Relaxed surfaces of Y23Ir20 (P-3m1)

Miller indices refer to the conventional cell with roughly a = 4.8 Å, c = 45.3 Å. A slab's termination, or an adsorbate's site, needn't be the most stable one. Unless it was free, the lattice is the bulk crystal's, which may come from another functional.

A (0001) slab (20 Ir and 23 Y atoms), relaxed in r2SCAN with the first 33 atoms held:
43
Lattice="4.8046 0 0 -2.4023 4.1609 0 0 0 58.7148" pbc="T T F"
Ir 2.402 1.387 12.597
Y 0 2.774 13.587
Ir 0 0 14.593
Y 2.402 1.387 15.568
Ir 0 2.774 16.564
Y 0 0 17.569
Ir 2.402 1.387 18.536
Y 0 2.774 19.526
Y 2.402 1.387 21.458
Ir 0 2.774 22.448
Y 0 0 23.415
Ir 2.402 1.387 24.42
Y 0 2.774 25.415
Ir 0 0 26.39
Y 2.402 1.387 27.396
Ir 0 2.774 28.387
Y 0 0 29.392
Ir 2.402 1.387 30.371
Y 0 2.774 31.353
Ir 0 0 32.32
Y 2.402 1.387 33.333
Y 0 2.774 35.29
Ir 2.402 1.387 36.261
Y 0 0 37.21
Ir 0 2.774 38.195
Y 2.402 1.387 39.215
Ir 0 0 40.194
Y 0 2.774 41.192
Ir 2.402 1.387 42.19
Y 0 0 43.178
Ir 0 2.774 44.165
Y 2.402 1.387 45.163
Ir 0 0 46.161
Y 0 2.774 7.711
Ir 0 0 8.704
Y 2.402 1.387 9.62
Ir 0 2.774 10.559
Y 0 0 11.598
Y 0 2.774 47.156
Ir 2.402 1.387 48.196
Y 0 0 49.136
Ir 0 2.774 50.05
Y 2.402 1.387 51.044

A (11-22) slab (100 Ir and 115 Y atoms), relaxed in r2SCAN with the first 77 atoms held:
215
Lattice="8.3218 0 0 0 45.6255 0 0 0 27.1434" pbc="T T F"
Ir 4.161 2.208 11.497
Y 0 24.961 11.491
Y 6.935 3.182 11.6
Ir 5.548 25.96 11.596
Ir 1.387 4.196 11.707
Y 2.774 26.95 11.701
Y 4.161 5.176 11.811
Ir 0 27.92 11.804
Ir 6.935 6.119 11.911
Y 5.548 28.92 11.91
Y 1.387 7.084 12.013
Ir 2.774 29.905 12.014
Y 0 30.905 12.12
Y 6.935 9.031 12.219
Ir 5.548 31.878 12.223
Ir 4.161 10.038 12.326
Y 2.774 32.855 12.327
Y 1.387 11 12.428
Ir 0 33.817 12.428
Ir 6.935 11.977 12.531
Y 5.548 34.824 12.535
Y 4.161 12.95 12.634
Ir 1.387 13.95 12.74
Y 2.774 36.77 12.741
Y 6.935 14.935 12.845
Ir 5.548 37.736 12.843
Y 0 38.679 12.943
Ir 4.161 15.935 12.951
Ir 2.774 39.659 13.047
Y 1.387 16.905 13.053
Ir 6.935 17.894 13.158
Y 5.548 40.673 13.154
Y 4.161 18.894 13.264
Ir 0 41.647 13.258
Ir 1.387 19.856 13.366
Y 2.774 42.639 13.363
Y 6.935 20.84 13.47
Ir 5.548 43.631 13.468
Y 0 44.614 13.572
Y 1.387 22.761 13.673
Ir 2.774 45.596 13.676
Y 5.548 0.963 13.781
Ir 6.935 23.746 13.778
Ir 0 1.955 13.886
Y 4.161 24.708 13.879
Y 2.774 2.929 13.989
Ir 1.387 25.707 13.985
Ir 5.548 3.943 14.096
Y 6.935 26.697 14.09
Y 0 4.923 14.2
Ir 4.161 27.667 14.193
Ir 2.774 5.866 14.3
Y 1.387 28.667 14.299
Y 5.548 6.831 14.402
Ir 6.935 29.652 14.403
Y 4.161 30.652 14.509
Y 2.774 8.778 14.608
Ir 1.387 31.625 14.612
Ir 0 9.785 14.715
Y 6.935 32.602 14.715
Y 5.548 10.747 14.817
Ir 4.161 33.564 14.817
Ir 2.774 11.724 14.92
Y 1.387 34.571 14.924
Y 0 12.697 15.023
Ir 5.548 13.697 15.129
Y 6.935 36.517 15.13
Y 2.774 14.682 15.234
Ir 1.387 37.483 15.232
Ir 0 15.682 15.339
Y 4.161 38.426 15.332
Y 5.548 16.652 15.442
Ir 6.935 39.406 15.436
Ir 2.774 17.642 15.547
Y 1.387 40.42 15.543
Ir 4.161 41.394 15.646
Y 0 18.641 15.653
Y 6.13 35.936 7.59
Y 0.728 11.76 7.658
Y 3.896 13.649 7.799
Y 3.059 37.624 7.886
Ir 6.594 12.928 8.05
Y 6.782 15.637 7.963
Y 0.108 39.399 8.083
Ir 1.192 14.478 8.15
Y 1.315 17.429 8.222
Ir 0.443 36.589 8.314
Ir 5.763 38.394 8.344
Y 5.609 41.322 8.279
Ir 4.029 16.487 8.383
Y 4.132 19.296 8.449
Ir 2.849 40.332 8.466
Y 2.806 43.259 8.5
Ir 6.872 18.502 8.57
Y 7.002 21.323 8.619
Ir 0.033 42.238 8.652
Y 0.029 45.18 8.708
Ir 1.341 20.422 8.779
Y 1.322 23.369 8.821
Ir 5.583 44.183 8.846
Y 5.577 1.465 8.931
Ir 2.812 0.522 9.075
Y 4.188 25.365 9.102
Y 2.807 3.405 9.175
Ir 6.974 24.199 9.183
Ir 0.052 2.49 9.283
Y 6.978 27.247 9.297
Y 0.022 5.323 9.397
Ir 1.437 26.177 9.363
Ir 5.636 4.482 9.482
Y 1.429 29.166 9.461
Y 5.425 7.215 9.617
Ir 4.206 28.16 9.593
Ir 2.773 6.401 9.732
Y 2.472 9.294 9.726
Y 4.229 31.091 9.72
Y 1.969 34.837 9.722
Ir 6.964 30.168 9.806
Ir 2.661 12.18 9.926
Y 7.2 33.044 9.933
Ir 8.278 10.396 10.03
Y 5.49 11.279 9.953
Ir 1.515 32.002 10.004
Ir 4.452 36.139 10.074
Y 8.234 13.325 10.336
Ir 5.455 14.255 10.338
Y 2.713 15.198 10.489
Ir 8.281 16.271 10.501
Y 7.185 36.947 10.516
Ir 1.524 38.053 10.48
Y 4.244 39.042 10.606
Ir 7.01 39.965 10.628
Y 5.517 17.168 10.698
Ir 2.744 18.167 10.718
Y 1.42 40.988 10.782
Ir 4.186 41.984 10.809
Y 8.319 19.167 10.897
Ir 5.521 20.129 10.913
Y 2.769 21.119 11.036
Y 6.955 42.933 10.974
Ir 1.403 43.932 11.021
Ir 6.952 0.259 11.234
Y 5.547 23.021 11.245
Y 4.178 44.888 11.186
Ir 2.795 24.019 11.321
Y 1.395 1.216 11.402
Y 6.927 42.386 15.742
Ir 5.527 19.582 15.822
Y 2.774 20.581 15.898
Ir 1.37 43.342 15.91
Y 4.143 44.339 15.958
Y 5.553 22.482 16.107
Ir 6.919 45.295 16.123
Y 1.367 0.668 16.17
Ir 2.801 23.472 16.231
Y 0.002 24.434 16.247
Ir 4.136 1.618 16.334
Y 6.902 2.613 16.362
Ir 5.578 25.435 16.426
Y 2.805 26.433 16.445
Ir 1.312 3.637 16.515
Y 4.078 4.56 16.537
Y 1.137 6.655 16.628
Ir 0.041 27.331 16.642
Ir 6.798 5.549 16.664
Y 5.609 28.404 16.655
Ir 2.867 29.347 16.805
Y 0.088 30.277 16.808
Ir 3.87 7.463 17.069
Ir 6.807 11.599 17.139
Ir 0.043 33.206 17.113
Y 1.122 10.557 17.211
Ir 5.661 31.422 17.217
Y 2.832 32.323 17.19
Ir 1.357 13.433 17.338
Y 6.353 8.765 17.422
Y 4.093 12.51 17.423
Y 5.85 34.308 17.417
Ir 5.548 37.201 17.412
Y 2.896 36.387 17.526
Ir 4.115 15.441 17.551
Y 6.893 14.436 17.683
Y 8.3 38.279 17.746
Ir 2.686 39.12 17.661
Y 1.344 16.354 17.847
Ir 6.885 17.425 17.78
Ir 8.269 41.112 17.861
Y 4.134 18.237 18.042
Ir 1.348 19.403 17.961
Y 5.514 40.197 17.968
Ir 5.51 43.08 18.068
Y 2.745 42.137 18.213
Y 7 20.233 18.322
Ir 2.739 45.044 18.298
Ir 6.981 23.179 18.364
Y 8.293 44.047 18.435
Ir 8.289 1.364 18.491
Y 1.319 22.279 18.525
Y 5.515 0.342 18.644
Ir 1.45 25.099 18.574
Ir 5.473 3.27 18.678
Y 4.19 24.305 18.694
Ir 2.559 5.207 18.8
Ir 7.879 7.013 18.829
Ir 4.292 27.114 18.761
Y 2.712 2.279 18.865
Y 7.006 26.173 18.921
Ir 7.13 29.124 18.993
Y 8.213 4.202 19.06
Ir 1.728 30.673 19.094
Y 1.54 27.965 19.18
Y 5.263 5.978 19.258
Y 4.426 29.952 19.344
Y 7.594 31.841 19.485
Y 2.192 7.666 19.554

A (11-20) slab (100 Ir and 115 Y atoms), relaxed in r2SCAN with the first 43 atoms held:
215
Lattice="8.3218 0 0 0 45.3718 0 0 0 24.9092" pbc="T T F"
Y 0 0 12.455
Ir 2.774 0.988 12.455
Y 5.548 1.986 12.455
Ir 0 2.983 12.455
Y 2.774 3.963 12.455
Ir 5.548 4.983 12.455
Y 0 5.968 12.455
Ir 2.774 6.916 12.455
Y 5.548 7.887 12.455
Y 2.774 9.844 12.455
Ir 0 10.857 12.455
Y 5.548 11.824 12.455
Ir 2.774 12.807 12.455
Y 0 13.785 12.455
Ir 5.548 14.791 12.455
Y 2.774 15.782 12.455
Ir 0 16.787 12.455
Y 5.548 17.763 12.455
Ir 2.774 18.758 12.455
Y 0 19.763 12.455
Ir 5.548 20.73 12.455
Y 2.774 21.72 12.455
Y 5.548 23.652 12.455
Ir 2.774 24.642 12.455
Y 0 25.609 12.455
Ir 5.548 26.614 12.455
Y 2.774 27.609 12.455
Ir 0 28.585 12.455
Y 5.548 29.59 12.455
Ir 2.774 30.581 12.455
Y 0 31.587 12.455
Ir 5.548 32.565 12.455
Y 2.774 33.548 12.455
Ir 0 34.514 12.455
Y 5.548 35.528 12.455
Y 2.774 37.485 12.455
Ir 5.548 38.455 12.455
Y 0 39.404 12.455
Ir 2.774 40.389 12.455
Y 5.548 41.409 12.455
Ir 0 42.389 12.455
Y 2.774 43.386 12.455
Ir 5.548 44.384 12.455
Y 2.207 9.961 7.397
Y 6.115 35.411 7.397
Y 0 0 7.574
Y 5.546 1.96 7.573
Y 2.761 3.947 7.581
Y 8.256 5.897 7.625
Y 5.295 11.938 7.612
Y 8.206 13.831 7.565
Y 2.7 15.766 7.579
Y 5.47 17.735 7.593
Y 8.294 19.613 7.622
Y 2.847 21.623 7.585
Y 5.475 23.749 7.585
Y 0.028 25.759 7.622
Y 2.852 27.637 7.593
Y 5.622 29.606 7.579
Y 0.116 31.541 7.565
Y 3.026 33.433 7.612
Y 0.066 39.474 7.625
Y 5.56 41.425 7.581
Y 2.775 43.412 7.573
Y 5.245 7.839 7.715
Y 3.077 37.533 7.715
Ir 2.782 1.012 7.804
Ir 0.025 3.02 7.817
Ir 5.561 5.045 7.839
Ir 2.61 12.805 7.81
Ir 5.463 14.826 7.834
Ir 8.233 16.81 7.822
Ir 2.691 18.779 7.822
Ir 5.506 20.781 7.843
Ir 2.816 24.59 7.843
Ir 5.63 26.593 7.822
Ir 0.088 28.561 7.822
Ir 2.858 30.546 7.834
Ir 5.711 32.567 7.81
Ir 2.76 40.326 7.839
Ir 8.296 42.352 7.817
Ir 5.54 44.36 7.804
Ir 2.643 7.014 7.862
Ir 7.991 10.974 7.919
Ir 0.331 34.398 7.919
Ir 5.679 38.357 7.862
Ir 4.03 10.787 9.945
Ir 4.292 34.584 9.945
Y 4.161 0 10.037
Ir 6.935 0.987 9.978
Y 1.387 1.974 10.044
Ir 4.16 2.975 9.979
Ir 1.363 4.977 9.997
Ir 6.895 6.918 10.01
Y 6.782 9.848 10.044
Ir 6.863 12.831 10.014
Ir 1.344 14.794 9.979
Ir 4.127 16.782 9.991
Ir 6.907 18.75 10.003
Ir 1.361 20.717 9.987
Y 6.929 21.727 10.004
Y 1.393 23.645 10.004
Ir 6.96 24.654 9.987
Ir 1.415 26.622 10.003
Ir 4.195 28.589 9.991
Ir 6.978 30.578 9.979
Ir 1.459 32.541 10.014
Y 1.54 35.524 10.044
Ir 1.427 38.454 10.01
Ir 6.959 40.394 9.997
Ir 4.162 42.397 9.979
Y 6.935 43.398 10.044
Ir 1.386 44.384 9.978
Y 6.926 3.935 10.058
Y 4.113 5.906 10.084
Y 1.34 7.905 10.081
Y 1.305 11.853 10.074
Y 4.099 13.793 10.067
Y 6.896 15.779 10.062
Y 1.366 17.737 10.067
Y 4.152 19.74 10.064
Y 4.17 25.632 10.064
Y 6.956 27.635 10.067
Y 1.426 29.592 10.062
Y 4.223 31.579 10.067
Y 7.017 33.519 10.074
Y 6.982 37.467 10.081
Y 4.209 39.466 10.084
Y 1.396 41.436 10.058
Y 4.113 5.906 14.825
Y 1.34 7.905 14.828
Y 1.305 11.853 14.835
Y 4.099 13.793 14.843
Y 6.896 15.779 14.848
Y 1.366 17.737 14.842
Y 4.152 19.74 14.845
Y 4.17 25.632 14.845
Y 6.956 27.635 14.842
Y 1.426 29.592 14.848
Y 4.223 31.579 14.843
Y 7.017 33.519 14.835
Y 6.982 37.467 14.828
Y 4.209 39.466 14.825
Y 4.161 0 14.872
Ir 6.935 0.987 14.932
Y 1.387 1.974 14.865
Ir 4.16 2.975 14.93
Y 6.926 3.935 14.852
Ir 1.363 4.977 14.913
Ir 6.895 6.918 14.9
Y 6.782 9.848 14.866
Ir 6.863 12.831 14.896
Ir 1.344 14.794 14.93
Ir 4.127 16.782 14.918
Ir 6.907 18.75 14.906
Ir 1.361 20.717 14.922
Y 6.929 21.727 14.905
Y 1.393 23.645 14.905
Ir 6.96 24.654 14.922
Ir 1.415 26.622 14.906
Ir 4.195 28.589 14.918
Ir 6.978 30.578 14.93
Ir 1.459 32.541 14.896
Y 1.54 35.524 14.866
Ir 1.427 38.454 14.9
Ir 6.959 40.394 14.913
Y 1.396 41.436 14.852
Ir 4.162 42.397 14.93
Y 6.935 43.398 14.865
Ir 1.386 44.384 14.932
Ir 4.03 10.787 14.965
Ir 4.292 34.584 14.965
Ir 2.643 7.014 17.047
Ir 7.991 10.974 16.99
Ir 0.331 34.398 16.99
Ir 5.679 38.357 17.047
Ir 2.782 1.012 17.105
Ir 0.025 3.02 17.093
Ir 5.561 5.045 17.07
Ir 2.61 12.805 17.1
Ir 5.463 14.826 17.075
Ir 8.233 16.81 17.087
Ir 2.691 18.779 17.087
Ir 5.506 20.781 17.066
Ir 2.816 24.59 17.066
Ir 5.63 26.593 17.087
Ir 0.088 28.561 17.087
Ir 2.858 30.546 17.075
Ir 5.711 32.567 17.1
Ir 2.76 40.326 17.07
Ir 8.296 42.352 17.093
Ir 5.54 44.36 17.105
Y 5.245 7.839 17.194
Y 3.077 37.533 17.194
Y 0 0 17.335
Y 5.546 1.96 17.336
Y 2.761 3.947 17.328
Y 8.256 5.897 17.284
Y 5.295 11.938 17.297
Y 8.206 13.831 17.344
Y 2.7 15.766 17.331
Y 5.47 17.735 17.316
Y 8.294 19.613 17.287
Y 2.847 21.623 17.324
Y 5.475 23.749 17.324
Y 0.028 25.759 17.287
Y 2.852 27.637 17.316
Y 5.622 29.606 17.331
Y 0.116 31.541 17.344
Y 3.026 33.433 17.297
Y 0.066 39.474 17.284
Y 5.56 41.425 17.328
Y 2.775 43.412 17.336
Y 2.207 9.961 17.513
Y 6.115 35.411 17.513

A (11-21) slab (100 Ir and 115 Y atoms), relaxed in r2SCAN with the first 77 atoms held:
215
Lattice="8.3218 0 0 4.1609 45.4353 0 0 0 27.1912" pbc="T T F"
Y 6.935 37.305 11.51
Ir 9.709 38.275 11.562
Y 4.161 39.222 11.612
Ir 6.935 40.206 11.664
Y 9.709 41.224 11.718
Ir 4.161 42.202 11.77
Y 6.935 43.198 11.822
Ir 9.709 44.195 11.875
Y 4.161 45.181 11.927
Ir 2.774 0.732 11.98
Y 5.548 1.729 12.032
Ir 8.322 2.725 12.085
Y 2.774 3.703 12.137
Ir 5.548 4.722 12.191
Y 8.322 5.705 12.243
Ir 2.774 6.653 12.293
Y 5.548 7.622 12.344
Y 2.774 9.576 12.448
Ir 8.322 10.588 12.501
Y 5.548 11.554 12.553
Ir 2.774 12.535 12.605
Y 8.322 13.512 12.656
Ir 5.548 14.516 12.709
Y 2.774 15.505 12.762
Ir 8.322 16.51 12.815
Y 5.548 17.484 12.867
Ir 2.774 18.477 12.919
Y 8.322 19.481 12.972
Ir 5.548 20.447 13.023
Y 2.774 21.436 13.076
Y 5.548 23.365 13.178
Ir 2.774 24.353 13.23
Y 8.322 25.319 13.281
Ir 5.548 26.323 13.335
Y 2.774 27.316 13.387
Ir 8.322 28.291 13.439
Y 5.548 29.295 13.492
Ir 2.774 30.284 13.544
Y 8.322 31.288 13.597
Ir 5.548 32.265 13.649
Y 11.096 33.247 13.701
Ir 8.322 34.212 13.752
Y 5.548 35.224 13.806
Y 11.096 37.178 13.909
Ir 5.548 38.148 13.961
Y 8.322 39.095 14.011
Ir 11.096 40.079 14.063
Y 5.548 41.097 14.117
Ir 8.322 42.075 14.169
Y 11.096 43.071 14.221
Ir 5.548 44.068 14.274
Y 8.322 45.054 14.326
Ir 6.935 0.605 14.379
Y 1.387 1.602 14.431
Ir 4.161 2.598 14.484
Y 6.935 3.576 14.536
Ir 1.387 4.595 14.59
Y 4.161 5.578 14.642
Ir 6.935 6.526 14.692
Y 1.387 7.495 14.743
Y 6.935 9.449 14.847
Ir 4.161 10.461 14.9
Y 1.387 11.427 14.952
Ir 6.935 12.408 15.003
Y 4.161 13.385 15.055
Ir 1.387 14.389 15.108
Y 6.935 15.378 15.161
Ir 4.161 16.383 15.214
Y 9.709 17.357 15.266
Ir 6.935 18.35 15.318
Y 4.161 19.354 15.371
Ir 9.709 20.32 15.422
Y 6.935 21.309 15.475
Y 9.709 23.238 15.577
Ir 6.935 24.226 15.629
Y 4.161 25.192 15.68
Ir 9.709 26.196 15.734
Y 2.281 10.466 7.421
Y 5.317 12.178 7.65
Y 8.225 13.955 7.767
Y 2.701 15.889 7.874
Ir 7.962 11.153 8.026
Ir 2.62 12.992 7.983
Y 5.481 17.801 8.007
Ir 5.454 14.935 8.094
Y 8.299 19.656 8.143
Ir 8.23 16.859 8.196
Y 2.857 21.648 8.203
Ir 2.696 18.812 8.292
Y 5.494 23.745 8.314
Ir 5.515 20.789 8.423
Y 8.359 25.745 8.46
Y 2.857 27.618 8.534
Ir 2.828 24.571 8.618
Y 5.623 29.581 8.624
Ir 5.635 26.567 8.704
Y 8.434 31.52 8.714
Y 6.1 35.379 8.737
Ir 8.411 28.532 8.81
Ir 2.856 30.508 8.929
Y 11.338 33.403 8.868
Ir 5.703 32.522 9.01
Ir 8.65 34.366 9.216
Y 11.331 37.444 9.156
Y 8.348 39.425 9.196
Ir 5.618 38.284 9.339
Y 5.538 41.368 9.283
Ir 11.048 40.23 9.434
Y 11.091 43.349 9.39
Ir 8.279 42.262 9.546
Y 8.322 45.301 9.495
Y 1.401 1.821 9.599
Y 6.939 3.776 9.701
Y 6.485 9.63 9.724
Ir 5.531 44.279 9.651
Ir 6.949 0.857 9.754
Y 4.126 5.746 9.819
Ir 4.19 2.865 9.863
Ir 3.934 10.816 9.916
Ir 1.422 4.909 9.97
Y 1.161 7.71 9.954
Ir 6.876 6.741 10.113
Y 1.223 11.732 10.221
Ir 6.813 12.724 10.167
Ir 9.655 14.7 10.247
Y 4.091 13.723 10.297
Y 6.895 15.67 10.384
Ir 4.125 16.701 10.356
Y 9.686 17.625 10.491
Ir 6.907 18.642 10.472
Y 4.154 19.623 10.591
Ir 9.683 20.596 10.555
Y 6.935 21.601 10.64
Y 9.722 23.507 10.728
Ir 6.967 24.514 10.762
Y 4.177 25.48 10.896
Ir 9.743 26.474 10.882
Y 6.96 27.479 11.004
Ir 4.197 28.436 10.98
Y 9.749 29.433 11.102
Ir 6.976 30.422 11.074
Y 4.22 31.414 11.214
Ir 9.773 32.381 11.211
Y 7.009 33.353 11.32
Ir 4.281 34.428 11.255
Y 9.837 35.353 11.418
Y 6.94 27.213 15.765
Ir 4.186 28.157 15.896
Y 9.742 29.167 15.877
Ir 6.976 30.146 16.016
Y 4.221 31.15 15.981
Ir 9.782 32.106 16.086
Y 7.018 33.087 16.077
Y 9.868 35.086 16.218
Ir 4.295 34.141 16.266
Y 6.985 37.021 16.272
Ir 9.748 38.003 16.405
Y 4.206 39.013 16.377
Ir 6.954 39.933 16.521
Y 9.711 40.98 16.51
Ir 4.154 41.923 16.642
Y 6.926 42.932 16.628
Ir 9.691 43.909 16.75
Y 4.149 44.884 16.734
Y 5.511 1.431 16.828
Ir 2.749 0.442 16.852
Ir 8.285 2.37 16.928
Y 2.722 3.401 16.901
Ir 5.435 4.424 17.011
Y 8.257 5.263 16.966
Y 5.442 7.349 17.129
Ir 2.602 6.555 17.191
Y 2.69 9.508 17.236
Ir 8.304 10.283 17.185
Ir 2.777 12.351 17.256
Ir 5.549 14.307 17.342
Y 5.551 11.449 17.396
Ir 8.266 16.274 17.447
Y 8.333 13.29 17.516
Y 2.755 15.262 17.593
Ir 2.703 18.277 17.552
Ir 5.518 20.264 17.618
Y 5.5 17.212 17.69
Y 8.303 19.094 17.763
Ir 2.808 24.043 17.818
Y 2.837 21.105 17.916
Y 5.486 23.186 18.023
Ir 5.63 26.036 17.954
Y 8.343 25.198 18.079
Ir 8.403 28.004 18.051
Y 2.839 27.078 18.229
Ir 2.856 29.992 18.154
Ir 5.713 32.01 18.286
Ir 8.656 33.843 18.277
Y 5.614 29.043 18.358
Y 8.436 30.973 18.477
Y 3.027 32.865 18.534
Ir 5.68 37.785 18.54
Y 11.399 36.961 18.653
Ir 11.075 39.749 18.672
Y 8.536 7.969 18.816
Y 8.383 38.886 18.839
Ir 8.276 41.766 18.8
Y 6.116 34.83 18.852
Ir 5.522 43.728 18.919
Ir 6.905 0.272 19.012
Y 5.547 40.819 18.99
Ir 4.055 2.367 19.1
Ir 1.143 4.155 19.128
Ir 6.707 6.001 19.107
Y 11.074 42.788 19.108
Y 8.298 44.771 19.206
Y 1.329 1.271 19.317
Y 6.771 3.129 19.427
Y 3.82 5.242 19.423

A (11-22) slab (100 Ir and 115 Y atoms), relaxed in r2SCAN with the first 81 atoms held:
215
Lattice="8.3218 0 0 0 45.6255 0 0 0 27.5604" pbc="T T F"
Y 5.548 1.469 11.6
Ir 6.935 24.252 11.597
Ir 0 2.461 11.705
Y 4.161 25.214 11.699
Y 2.774 3.435 11.809
Ir 1.387 26.213 11.805
Ir 5.548 4.449 11.916
Y 6.935 27.203 11.91
Y 0 5.429 12.02
Ir 4.161 28.173 12.012
Ir 2.774 6.372 12.12
Y 1.387 29.173 12.118
Y 5.548 7.337 12.222
Ir 6.935 30.158 12.223
Y 4.161 31.158 12.329
Y 2.774 9.283 12.428
Ir 1.387 32.131 12.432
Ir 0 10.291 12.535
Y 6.935 33.108 12.535
Y 5.548 11.253 12.636
Ir 4.161 34.07 12.637
Ir 2.774 12.23 12.74
Y 1.387 35.077 12.744
Y 0 13.203 12.843
Ir 5.548 14.202 12.949
Y 6.935 37.023 12.95
Y 2.774 15.188 13.053
Ir 1.387 37.989 13.052
Ir 0 16.188 13.159
Y 4.161 38.932 13.152
Y 5.548 17.158 13.262
Ir 6.935 39.911 13.255
Ir 2.774 18.147 13.367
Y 1.387 40.926 13.363
Y 0 19.147 13.472
Ir 4.161 41.9 13.466
Ir 5.548 20.109 13.574
Y 6.935 42.892 13.571
Y 2.774 21.093 13.678
Ir 1.387 43.884 13.676
Y 4.161 44.867 13.78
Ir 6.935 0.223 13.884
Y 5.548 23.014 13.882
Y 1.387 1.216 13.989
Ir 2.774 23.999 13.986
Ir 4.161 2.208 14.094
Y 0 24.961 14.088
Y 6.935 3.182 14.197
Ir 5.548 25.96 14.194
Ir 1.387 4.196 14.305
Y 2.774 26.95 14.299
Y 4.161 5.176 14.409
Ir 0 27.92 14.401
Ir 6.935 6.119 14.509
Y 5.548 28.92 14.507
Y 1.387 7.084 14.611
Ir 2.774 29.905 14.612
Y 0 30.905 14.717
Y 6.935 9.031 14.817
Ir 5.548 31.878 14.821
Ir 4.161 10.038 14.924
Y 2.774 32.855 14.924
Y 1.387 11 15.025
Ir 0 33.817 15.026
Ir 6.935 11.977 15.129
Y 5.548 34.824 15.132
Y 4.161 12.95 15.232
Ir 1.387 13.95 15.338
Y 2.774 36.77 15.339
Y 6.935 14.935 15.442
Ir 5.548 37.736 15.441
Ir 4.161 15.935 15.548
Y 0 38.679 15.541
Ir 2.774 39.659 15.644
Y 1.387 16.905 15.651
Ir 6.935 17.894 15.755
Y 5.548 40.673 15.752
Y 4.161 18.894 15.861
Ir 0 41.647 15.855
Ir 1.387 19.856 15.963
Y 2.774 42.639 15.96
Y 2.278 10.438 7.45
Y 5.315 12.131 7.772
Y 8.223 13.899 7.983
Ir 7.96 11.088 8.095
Ir 2.619 12.929 8.147
Y 2.697 15.825 8.19
Ir 5.451 14.86 8.36
Y 5.475 17.725 8.424
Y 4.505 39.524 8.385
Y 1.556 41.631 8.496
Ir 8.226 16.776 8.563
Y 8.289 19.57 8.659
Ir 1.595 38.753 8.664
Ir 7.186 40.554 8.741
Y 6.994 43.456 8.707
Ir 2.687 18.719 8.761
Y 2.839 21.551 8.826
Y 8.085 36.787 8.843
Ir 4.267 42.363 8.872
Y 4.187 45.39 8.923
Ir 5.501 20.686 8.995
Y 5.482 23.623 9.045
Y 1.421 1.738 9.144
Ir 1.416 44.455 9.072
Ir 6.977 0.784 9.275
Y 0.016 25.615 9.318
Y 6.943 3.655 9.373
Ir 2.804 24.442 9.395
Ir 4.208 2.742 9.491
Y 2.822 27.481 9.496
Y 4.126 5.61 9.602
Ir 5.615 26.417 9.577
Ir 1.425 4.773 9.706
Y 6.481 9.481 9.711
Y 5.567 29.42 9.695
Y 1.16 7.565 9.846
Ir 0.054 28.408 9.788
Ir 6.878 6.585 9.949
Y 8.308 31.388 9.878
Ir 3.929 10.652 9.962
Ir 2.769 30.363 9.997
Y 2.77 33.218 10.094
Ir 5.541 32.309 10.185
Y 1.222 11.552 10.317
Ir 6.812 12.545 10.314
Ir 0.018 34.379 10.365
Y 5.632 35.148 10.36
Y 4.09 13.535 10.498
Ir 1.332 14.513 10.499
Y 2.871 37.296 10.565
Ir 5.716 38.091 10.555
Y 6.893 15.474 10.686
Ir 4.123 16.504 10.713
Ir 2.888 40.205 10.843
Y 1.361 17.419 10.897
Ir 6.902 18.433 10.931
Y 0.067 39.367 10.855
Y 5.603 41.218 11.008
Ir 0.036 42.25 11.039
Y 4.147 19.408 11.102
Ir 1.354 20.378 11.12
Y 2.814 43.184 11.187
Ir 5.575 44.169 11.221
Y 6.921 21.37 11.261
Ir 2.792 0.51 11.436
Y 0.013 45.15 11.392
Y 1.382 23.265 11.456
Y 6.94 20.842 16.105
Ir 5.529 43.598 16.125
Y 8.308 44.583 16.168
Y 1.401 22.738 16.3
Ir 2.747 45.564 16.34
Y 5.508 0.924 16.374
Ir 6.967 23.729 16.441
Ir 8.285 1.857 16.522
Y 4.175 24.7 16.458
Y 2.719 2.89 16.552
Ir 1.42 25.675 16.63
Ir 5.433 3.902 16.717
Y 8.255 4.741 16.705
Y 6.961 26.689 16.664
Ir 4.199 27.603 16.847
Y 1.429 28.634 16.874
Ir 2.606 6.016 17.006
Y 5.451 6.812 16.995
Ir 6.99 29.595 17.061
Y 4.232 30.573 17.062
Y 2.69 8.959 17.201
Ir 8.304 9.728 17.196
Ir 1.51 31.562 17.246
Y 7.1 32.555 17.244
Ir 2.78 11.799 17.375
Y 5.552 10.89 17.467
Ir 5.553 13.745 17.563
Ir 4.393 33.456 17.598
Ir 1.444 37.523 17.611
Y 0.014 12.719 17.683
Y 7.162 36.542 17.715
Ir 8.268 15.7 17.772
Y 1.841 34.626 17.849
Y 2.755 14.688 17.866
Ir 6.897 39.334 17.854
Ir 2.707 17.691 17.984
Y 4.195 38.497 17.959
Y 5.5 16.626 18.065
Ir 4.113 41.365 18.069
Y 8.306 18.492 18.243
Ir 5.518 19.666 18.166
Y 1.379 40.452 18.187
Ir 1.344 43.323 18.286
Y 6.901 42.37 18.417
Y 2.84 20.484 18.515
Ir 6.906 45.279 18.489
Ir 2.821 23.422 18.565
Y 4.135 44.343 18.637
Ir 4.055 1.744 18.689
Y 0.236 7.32 18.718
Y 5.483 22.556 18.735
Ir 1.135 3.554 18.819
Ir 5.635 25.389 18.799
Y 1.327 0.651 18.854
Ir 6.727 5.355 18.896
Y 0.033 24.537 18.901
Ir 0.096 27.332 18.998
Y 6.766 2.476 19.064
Y 2.847 26.383 19.136
Y 3.817 4.584 19.176
Ir 2.87 29.248 19.201
Y 5.625 28.283 19.371
Ir 5.703 31.178 19.413
Ir 0.361 33.02 19.465
Y 0.099 30.208 19.577
Y 3.007 31.977 19.788
Y 6.044 33.669 20.111
